Relaxed crystal structures

Pd6C (C2/c), relaxed in r2SCAN:
{"group": "C2/c", "cell": {"a": 4.923, "b": 8.529, "c": 9.457, "beta": 99.84}, "sites": [["Pd", "8f", 0.1246, 0.0815, 0.1219], ["Pd", "8f", 0.1273, 0.4146, 0.126], ["Pd", "8f", 0.1253, 0.2521, 0.622], ["C", "4e", 0, 0.582, 0.25]]}

Pd6B (C2/c), relaxed in PBEsol:
{"group": "C2/c", "cell": {"a": 4.903, "b": 8.461, "c": 9.358, "beta": 99.8}, "sites": [["Pd", "8f", 0.1155, 0.0823, 0.1225], ["Pd", "8f", 0.1284, 0.4113, 0.1213], ["Pd", "8f", 0.1292, 0.2461, 0.6223], ["B", "4e", 0, 0.5813, 0.25]]}
